Relaxed surfaces of CdBeS2 (Pna21)

Miller indices refer to the conventional cell with roughly a = 6.5 Å, b = 7.7 Å, c = 6.2 Å. A slab's termination, or an adsorbate's site, needn't be the most stable one. Unless it was free, the lattice is the bulk crystal's, which may come from another functional.

A (010) slab (8 Be, 8 Cd and 16 S atoms), relaxed in r2SCAN:
32
Lattice="6.1966 0 0 0 6.4434 0 0 0 28.2314" pbc="T T F"
S 0.508 5.776 7.113
S 4.139 3.466 7.563
Cd 2.869 5.558 7.758
Be 6.046 4.044 7.873
S 1.028 2.898 9.101
Cd 0.007 0.581 9.242
Be 3.193 2.773 9.291
S 3.692 0.708 9.558
S 3.715 3.937 11.017
Cd 0.046 3.787 11.295
Be 3.134 5.994 11.253
S 1.009 6.126 11.439
S 4.118 0.322 12.943
Be 0.04 0.442 13.15
Cd 3.137 2.647 13.129
S 0.615 2.49 13.397
S 0.615 5.711 14.835
Be 0.04 3.664 15.082
Cd 3.137 5.869 15.102
S 4.118 3.543 15.288
S 1.009 2.904 16.793
Cd 0.046 0.566 16.936
Be 3.134 2.772 16.978
S 3.715 0.715 17.214
S 3.692 3.93 18.673
Be 3.193 5.995 18.941
Cd 0.007 3.802 18.99
S 1.028 6.12 19.131
Be 6.046 0.823 20.359
Cd 2.869 2.336 20.474
S 4.139 0.245 20.668
S 0.508 2.554 21.119

A (010) slab (8 Be, 8 Cd and 16 S atoms), relaxed in r2SCAN:
32
Lattice="6.1966 0 0 0 6.4434 0 0 0 28.2249" pbc="T T F"
S 4.126 0.269 7.117
S 0.494 2.586 7.53
Cd 2.908 2.299 7.747
Be 5.926 0.727 7.856
S 0.615 5.757 9.084
Be 0.034 3.671 9.262
Cd 3.166 5.856 9.289
S 4.116 3.547 9.569
S 1.029 2.913 10.996
Cd 0.056 0.585 11.245
Be 3.146 2.768 11.269
S 3.716 0.706 11.451
S 3.717 3.934 12.946
Be 3.153 5.987 13.142
Cd 0.048 3.795 13.158
S 1.038 6.117 13.385
S 4.136 0.327 14.84
Be 0.055 0.457 15.083
Cd 3.146 2.648 15.067
S 0.618 2.51 15.278
S 0.618 5.737 16.774
Be 0.047 3.676 16.956
Cd 3.155 5.859 16.98
S 4.127 3.53 17.228
S 1.018 2.896 18.656
Cd 0.068 0.587 18.936
Be 3.133 2.772 18.963
S 3.714 0.686 19.141
Be 2.828 5.716 20.369
Cd 6.006 4.145 20.478
S 3.592 3.858 20.695
S 1.028 6.174 21.108

A (100) slab (8 Be, 8 Cd and 16 S atoms), relaxed in r2SCAN:
32
Lattice="6.1966 0 0 0 7.6581 0 0 0 25.4794" pbc="T T F"
S 0.475 2.665 7.116
S 1 6.944 7.458
Cd 2.819 2.826 7.716
Be 2.893 6.775 7.986
S 4.1 0.742 8.206
Be 0.093 0.983 8.294
Cd 0.076 4.805 8.362
S 3.716 5.011 8.64
S 0.622 1.165 10.401
Cd 3.149 0.926 10.615
Be 3.134 4.772 10.706
S 1.025 4.55 10.77
S 4.134 3.083 11.467
Be 0.064 2.855 11.559
Cd 0.061 6.703 11.672
S 3.729 6.458 11.859
S 0.631 2.629 13.621
Cd 3.159 2.874 13.807
Be 3.162 6.684 13.92
S 1.036 6.912 14.013
S 4.123 0.721 14.709
Be 0.036 0.943 14.774
Cd 0.051 4.755 14.864
S 3.72 4.994 15.078
S 0.618 1.182 16.84
Cd 3.174 0.976 17.117
Be 3.191 4.812 17.186
S 1.002 4.571 17.274
Be 5.991 2.946 17.493
Cd 5.917 6.656 17.763
S 4.098 3.115 18.022
S 3.573 6.494 18.364

A (110) slab (12 Be, 12 Cd and 24 S atoms), relaxed in r2SCAN with the first 20 atoms held:
48
Lattice="6.1966 0 0 0 10.0082 0 0 0 28.7217" pbc="T T F"
Be 3.105 5.811 11.425
S 0.988 5.721 11.671
Be 0.007 1.392 12.12
S 4.087 1.134 12.166
S 0.988 9.6 12.618
Be 3.105 9.342 12.664
S 4.087 5.012 13.114
Be 0.007 4.923 13.359
S 0.577 2.88 13.548
Cd 3.101 2.783 13.817
S 3.675 8.807 14.645
Cd 0.003 8.526 14.694
Cd 3.101 6.356 15.021
S 0.577 6.075 15.07
Cd 0.003 2.091 15.898
S 3.675 1.994 16.167
Be 3.105 9.959 16.356
S 0.988 9.87 16.601
S 4.087 5.283 17.097
Be 0.007 5.54 17.051
S 4.101 6.97 7.169
S 1.011 5.414 7.618
Be 6.025 7.036 7.742
S 4.107 0.918 8.064
Be 2.957 5.638 8.119
S 0.595 8.734 8.657
Cd 3.174 8.71 8.732
Be 5.87 0.555 8.861
Cd 0.026 4.389 9.68
S 3.676 4.632 9.755
Cd 3.126 2.121 10.006
S 0.575 1.917 10.125
Cd 6.17 7.927 11.042
S 3.649 7.869 11.188
Be 3.095 3.498 17.574
S 0.971 3.72 17.586
S 4.078 9.17 18.06
Be 0.016 9.123 18.343
S 0.564 7.042 18.467
Cd 3.085 6.937 18.767
Cd 2.787 0.65 19.579
S 3.698 2.982 19.583
Cd 0.049 2.571 19.764
S 0.476 0.11 20.111
Cd 5.979 5.889 20.582
Be 2.792 4.403 20.819
S 3.597 6.22 21.118
S 0.999 4.016 21.598

A (320) slab (24 Be, 24 Cd and 48 S atoms), relaxed in r2SCAN:
96
Lattice="6.1966 0 0 0 26.3417 0 0 0 24.3348" pbc="T T F"
S 4.176 22.489 7.107
S 0.569 20.255 7.185
S 4.166 2.352 7.324
S 0.532 13.298 7.345
S 1.075 0.738 7.447
S 3.619 16.249 7.455
S 1.047 6.838 7.642
S 3.605 9.221 7.643
Cd 2.863 13.909 7.799
Cd 2.954 20.455 7.758
Be 5.976 21.991 7.829
Be 6.099 2.314 7.903
Cd 6.023 8.945 7.894
Cd 5.926 15.552 7.901
Be 3.016 0.864 8.003
Be 2.944 7.364 8.041
S 4.13 6.023 9.029
S 0.613 3.791 9.149
Cd 3.158 3.693 9.193
Be 0.079 5.871 9.218
S 4.085 12.233 9.228
Be 0.028 12.48 9.199
Cd 3.182 23.467 9.187
Be 3.112 10.348 9.346
S 0.634 23.179 9.312
Cd 0.079 25.677 9.264
S 0.984 10.598 9.397
Be 3.151 16.915 9.382
Cd 0.047 19.121 9.361
S 3.736 25.942 9.454
S 1.019 16.799 9.661
S 3.721 18.961 9.655
S 0.616 13.658 10.946
S 4.126 15.819 10.936
S 0.626 6.694 11.146
S 4.13 22.038 11.122
Cd 3.155 6.966 11.209
S 3.706 9.464 11.239
Cd 3.147 13.484 11.233
Be 0.055 15.706 11.201
Be 0.054 22.306 11.198
Be 3.139 0.432 11.345
Cd 0.028 2.585 11.338
Cd 0.042 9.179 11.3
Be 3.159 20.17 11.338
S 1.039 20.438 11.316
S 1.015 0.258 11.47
S 3.692 2.489 11.451
S 0.594 23.478 12.884
S 4.113 25.709 12.865
S 4.138 5.529 13.019
Be 0.061 5.797 12.997
Cd 3.14 16.788 13.034
Cd 3.127 23.382 12.997
Be 0.041 25.535 12.99
Be 3.152 3.661 13.137
Be 3.153 10.261 13.134
Cd 0.049 12.483 13.102
S 0.607 16.503 13.096
Cd 0.057 19.002 13.126
S 1.032 3.929 13.213
S 3.724 19.274 13.189
S 1.028 10.149 13.399
S 3.714 12.309 13.389
S 0.622 7.006 14.68
S 4.117 9.168 14.674
S 0.638 0.025 14.881
S 4.082 15.369 14.938
S 3.732 2.788 15.023
Cd 3.145 6.846 14.974
Be 0.053 9.052 14.952
Be 0.014 15.62 14.989
Cd 3.177 0.29 15.071
Cd 0.084 2.5 15.148
Be 3.126 13.487 15.136
S 0.987 13.734 15.107
Be 3.177 20.096 15.117
Cd 0.059 22.275 15.142
S 3.711 22.176 15.186
S 1.032 19.944 15.306
Be 6.042 18.603 16.294
Be 6.114 25.103 16.331
Cd 2.827 10.415 16.433
Cd 2.925 17.022 16.441
Be 3.001 23.653 16.432
Be 2.878 3.976 16.506
Cd 5.962 12.058 16.536
Cd 6.052 5.513 16.576
S 0.507 16.746 16.692
S 4.145 19.129 16.692
S 0.521 9.718 16.88
S 4.173 25.23 16.888
S 3.63 12.669 16.99
S 1.067 23.615 17.011
S 3.667 5.712 17.15
S 1.077 3.479 17.228

A (210) slab (16 Be, 16 Cd and 32 S atoms), relaxed in r2SCAN with the first 23 atoms held:
64
Lattice="6.1966 0 0 0 16.6163 0 0 0 26.0957" pbc="T T F"
S 4.087 15.033 10.946
Cd 3.101 12.695 10.956
Be 0.007 14.875 11.154
Be 3.105 2.685 11.801
S 0.988 2.944 11.834
S 4.087 4.552 11.86
Be 0.007 4.811 11.893
Be 3.105 9.238 12.54
S 0.988 9.079 12.748
Cd 0.003 11.417 12.738
S 3.675 11.245 12.966
S 0.577 15.467 13.129
Cd 3.101 15.751 13.166
Cd 0.003 1.303 13.498
S 3.675 1.586 13.534
S 0.577 5.809 13.697
Cd 3.101 5.637 13.925
S 4.087 7.974 13.916
Be 0.007 7.816 14.124
Be 3.105 12.242 14.771
S 0.988 12.502 14.803
S 4.087 14.109 14.83
Be 0.007 14.369 14.862
S 0.487 12.89 7.091
S 3.58 15.819 7.526
Cd 2.808 13.464 7.603
S 0.509 3.256 7.713
S 4.117 5.486 7.91
Cd 5.884 15.065 7.887
Cd 2.896 3.387 8.294
Be 5.924 4.91 8.553
S 0.983 9.943 8.718
S 4.064 11.617 8.811
Be 0.061 11.814 8.835
Be 2.886 10.025 9.261
Be 3.107 16.282 9.51
Cd 6.194 1.863 9.739
S 0.973 16.137 9.761
S 3.669 1.676 9.995
Cd 3.136 6.196 10.107
S 0.579 5.927 10.158
Cd 0.041 8.436 10.452
S 3.682 8.663 10.573
S 0.571 12.85 10.711
Be 3.139 2.135 15.556
S 0.998 2.02 15.739
Cd 0.034 4.367 15.797
S 3.688 4.194 15.923
S 0.6 8.417 16.075
Cd 3.151 8.651 16.213
Cd 0.04 10.86 16.546
S 3.681 11.142 16.511
Be 5.997 0.626 16.588
S 0.591 15.361 16.67
Cd 3.157 15.316 16.925
S 4.097 1.001 17.007
Be 2.961 5.542 17.301
Be 6.071 6.995 17.367
S 1.022 5.433 17.851
S 4.124 7.073 17.903
Be 2.804 12.175 18.095
Cd 5.938 13.639 18.367
S 1.008 11.578 18.747
S 3.567 13.834 18.927

A (120) slab (16 Be, 16 Cd and 32 S atoms), relaxed in r2SCAN:
64
Lattice="6.1966 0 0 0 14.9906 0 0 0 25.9511" pbc="T T F"
S 4.117 12.937 7.089
S 3.588 2.076 7.274
S 4.114 8.92 7.465
S 3.572 5.538 7.65
Cd 5.886 1.744 7.954
Cd 5.957 5.591 7.952
Be 5.99 9.225 8
Be 5.871 12.863 7.959
Cd 3.201 11.031 8.429
S 0.615 11.074 8.362
Cd 3.17 14.845 8.398
S 1.021 7.669 8.486
Be 3.166 3.683 8.551
Be 3.209 7.398 8.562
S 0.629 14.535 8.709
S 1.012 3.643 8.884
S 4.129 3.485 10.472
S 3.733 7.573 10.661
Be 0.042 3.477 10.772
S 4.114 14.501 10.818
Be 0.033 14.721 10.777
Cd 0.058 7.332 10.871
Cd 0.037 11.101 10.889
S 3.707 11.092 11.006
S 0.613 1.609 11.613
Cd 3.147 1.601 11.847
Cd 3.158 5.388 11.803
S 1.037 13.204 11.828
Be 3.183 9.233 11.879
Be 3.162 12.961 11.893
S 0.635 5.129 11.994
S 1.066 9.21 12.203
S 4.165 9.035 13.748
S 3.733 13.116 13.957
Cd 0.049 1.653 14.104
S 4.135 5.041 14.124
Be 0.063 5.283 14.059
Be 0.084 9.012 14.072
Cd 0.06 12.857 14.148
S 3.711 1.645 14.338
S 0.609 7.152 14.945
S 1.016 3.744 15.133
Cd 3.135 7.144 15.062
Cd 3.157 10.913 15.08
Be 3.131 3.524 15.174
Be 3.14 14.768 15.179
S 0.635 10.672 15.291
S 1.03 14.759 15.48
S 4.11 14.601 17.067
S 3.727 3.709 17.242
Be 0.111 10.847 17.389
Be 0.068 14.562 17.4
Cd 0.103 7.214 17.522
S 4.119 10.576 17.465
Cd 0.072 3.4 17.553
S 3.714 7.171 17.589
Cd 2.788 1.51 17.997
Be 2.772 5.382 17.992
Be 2.891 9.02 17.952
Cd 2.858 12.654 17.999
S 0.473 12.707 18.301
S 1.016 9.324 18.486
S 0.489 1.178 18.677
S 1.018 5.308 18.862

A (110) slab (24 Be, 24 Cd and 48 S atoms), relaxed in r2SCAN:
96
Lattice="6.1966 0 0 0 20.0164 0 0 0 29.715" pbc="T T F"
S 4.129 16.993 7.174
S 1.043 15.427 7.608
Be 6.051 17.046 7.753
S 4.131 0.921 8.078
S 4.153 10.828 8.103
Be 2.985 15.66 8.119
S 0.545 8.639 8.59
S 0.618 18.733 8.686
Cd 3.199 18.73 8.748
Be 5.882 0.539 8.881
Be 5.954 10.465 8.895
Cd 2.933 8.94 9.106
S 3.595 4.747 9.613
Cd 0.06 14.36 9.648
S 3.717 14.658 9.756
Cd 3.168 2.273 9.951
Cd 3.168 12.172 9.973
S 0.628 1.882 10.14
Cd 5.906 4.219 10.148
S 0.616 11.912 10.131
Cd 0.027 7.933 10.944
Cd 0.021 17.902 11.073
S 3.7 7.831 11.248
S 3.686 17.869 11.193
Be 3.143 5.75 11.376
Be 3.14 15.822 11.455
S 1.009 5.7 11.663
S 1.017 15.668 11.655
S 4.103 1.149 12.115
S 4.112 11.145 12.142
Be 0.039 11.396 12.136
Be 0.023 1.369 12.154
S 1.019 9.59 12.616
Be 3.146 19.353 12.634
S 1.019 19.601 12.639
Be 3.139 9.336 12.663
S 4.114 5.012 13.119
S 4.122 15.024 13.131
Be 0.034 4.924 13.379
Be 0.042 14.915 13.364
S 0.6 2.872 13.558
S 0.601 12.874 13.565
Cd 3.132 2.773 13.788
Cd 3.128 12.787 13.792
S 3.711 8.808 14.645
S 3.712 18.831 14.633
Cd 0.038 8.525 14.69
Cd 0.029 18.513 14.708
Cd 3.137 6.357 15.025
Cd 3.128 16.385 15.007
S 0.613 6.074 15.07
S 0.614 16.068 15.082
Cd 0.029 2.095 15.923
Cd 0.034 12.11 15.927
S 3.699 2.008 16.15
S 3.698 12.01 16.157
Be 3.132 9.958 16.336
Be 3.14 19.984 16.351
S 1.016 9.87 16.596
S 1.024 19.874 16.584
S 4.117 5.292 17.099
Be 0.041 5.546 17.052
S 4.117 15.297 17.076
Be 0.048 15.546 17.081
Be 3.137 3.486 17.579
S 1.013 3.738 17.573
Be 3.121 13.514 17.561
S 1.005 13.734 17.6
S 4.107 9.183 18.052
S 4.115 19.23 18.06
Be 0.044 9.132 18.339
Be 0.041 19.076 18.26
S 0.602 7.051 18.467
S 0.587 17.029 18.522
Cd 3.12 16.997 18.642
Cd 3.126 6.949 18.771
S 3.715 2.97 19.584
Cd 2.807 10.664 19.567
S 3.726 13 19.575
Cd 0.069 2.71 19.742
Cd 0.069 12.61 19.764
S 0.619 0.224 19.959
Cd 3.159 0.522 20.067
S 0.497 10.135 20.102
Cd 6.031 5.942 20.609
Be 2.856 4.417 20.82
Be 2.783 14.343 20.834
Cd 0.1 16.168 20.967
S 3.716 16.166 21.029
S 3.643 6.243 21.125
S 1.054 4.054 21.612
S 1.033 13.961 21.637
Be 6.084 19.239 21.596
Be 2.952 17.853 21.962
S 4.141 19.471 22.107
S 1.031 17.906 22.541

A (210) slab (32 Be, 32 Cd and 64 S atoms), relaxed in r2SCAN:
128
Lattice="6.1966 0 0 0 33.2326 0 0 0 26.3497" pbc="T T F"
S 1.046 0.409 7.124
S 4.146 2.036 7.169
Be 2.985 0.485 7.663
Be 6.08 1.928 7.739
S 1.037 6.47 7.982
S 1.063 23.054 8.019
S 3.595 8.835 8.25
S 3.637 25.4 8.297
Be 2.935 6.944 8.44
S 0.514 12.933 8.423
S 0.519 29.538 8.405
Cd 6.014 8.537 8.467
Be 2.958 23.512 8.469
Cd 6.06 25.122 8.506
Cd 0.098 31.979 8.762
Cd 2.849 13.479 8.943
S 3.603 15.843 8.869
Cd 2.866 29.927 8.909
S 3.746 32.293 8.936
S 0.54 19.846 9.017
S 0.606 3.275 9.123
Cd 3.151 3.163 9.179
Cd 5.915 15.111 9.241
S 4.121 5.499 9.271
S 4.148 22.047 9.273
Be 0.069 5.331 9.437
Be 0.138 21.841 9.463
Cd 2.898 19.913 9.63
Be 3.102 9.762 10.069
S 0.974 10.01 10.145
Be 3.138 26.343 10.103
S 4.074 11.649 10.168
Be 0.015 11.903 10.168
S 1.015 26.625 10.16
S 4.123 28.226 10.202
Be 0.055 28.535 10.169
Be 3.13 16.279 10.858
Be 3.154 32.917 10.917
S 0.999 16.16 11.128
Cd 0.033 18.532 11.064
S 1.036 32.735 11.066
Cd 0.044 1.826 11.152
S 3.71 1.703 11.28
S 0.621 5.931 11.447
S 3.716 18.281 11.358
Cd 3.152 6.185 11.55
S 0.647 22.532 11.489
Cd 3.184 22.824 11.555
S 3.694 8.666 11.85
Cd 0.031 8.385 11.877
Cd 0.075 24.992 11.889
S 3.734 25.275 11.894
S 0.605 12.873 12.037
S 0.643 29.484 12.029
Cd 3.136 12.658 12.306
S 4.112 15.015 12.274
Cd 3.17 29.282 12.317
S 4.149 31.634 12.262
Be 0.044 14.882 12.522
Be 0.079 31.49 12.464
Be 3.177 2.671 13.111
S 1.055 2.962 13.167
S 4.143 4.547 13.177
Be 0.056 4.833 13.182
Be 3.154 19.279 13.168
S 1.045 19.565 13.173
S 4.153 21.15 13.183
Be 0.078 21.441 13.239
Be 3.142 9.23 13.827
Be 3.177 25.854 13.886
Cd 0.037 11.454 14.044
Cd 0.071 28.062 14.032
S 1.014 9.098 14.076
S 1.051 25.711 14.088
S 3.703 11.239 14.312
S 3.741 27.861 14.32
S 0.596 15.446 14.5
Cd 3.13 15.727 14.473
S 0.636 32.069 14.456
Cd 3.173 32.353 14.461
Cd 0.085 1.288 14.795
Cd 0.054 17.927 14.8
S 3.745 1.58 14.861
S 3.719 18.181 14.903
S 0.618 5.831 14.992
S 0.611 22.409 15.07
S 4.097 7.952 15.222
Cd 3.142 22.286 15.198
Cd 3.132 5.581 15.285
S 4.134 24.609 15.284
Be 0.056 24.428 15.433
Be 0.031 7.833 15.492
S 1.025 29.119 16.148
Be 3.114 12.209 16.182
S 0.975 12.463 16.182
S 4.072 14.102 16.205
Be 3.153 28.81 16.181
S 4.113 30.72 16.19
Be 0.04 31.001 16.247
Be 0.004 14.35 16.281
Cd 5.996 4.199 16.719
Be 3.236 2.271 16.887
Be 3.168 18.781 16.912
S 1.049 2.065 17.077
Cd 2.817 9.001 17.109
S 1.022 18.613 17.079
S 3.705 20.837 17.227
Cd 0.053 20.949 17.171
S 3.638 4.266 17.333
Cd 5.947 10.634 17.407
S 0.647 25.052 17.414
Cd 5.964 27.418 17.44
S 0.504 8.269 17.481
Cd 3.197 25.365 17.587
Cd 2.961 32.223 17.844
Be 6.057 0.6 17.881
S 3.613 11.179 17.927
Cd 2.915 15.575 17.883
Be 6.034 17.168 17.909
S 3.618 27.807 17.944
S 0.497 15.278 18.1
S 0.538 31.945 18.053
S 4.161 1.058 18.331
S 4.135 17.642 18.368
Be 2.982 22.184 18.61
Be 6.083 23.628 18.687
S 1.048 22.076 19.181
S 4.145 23.703 19.226
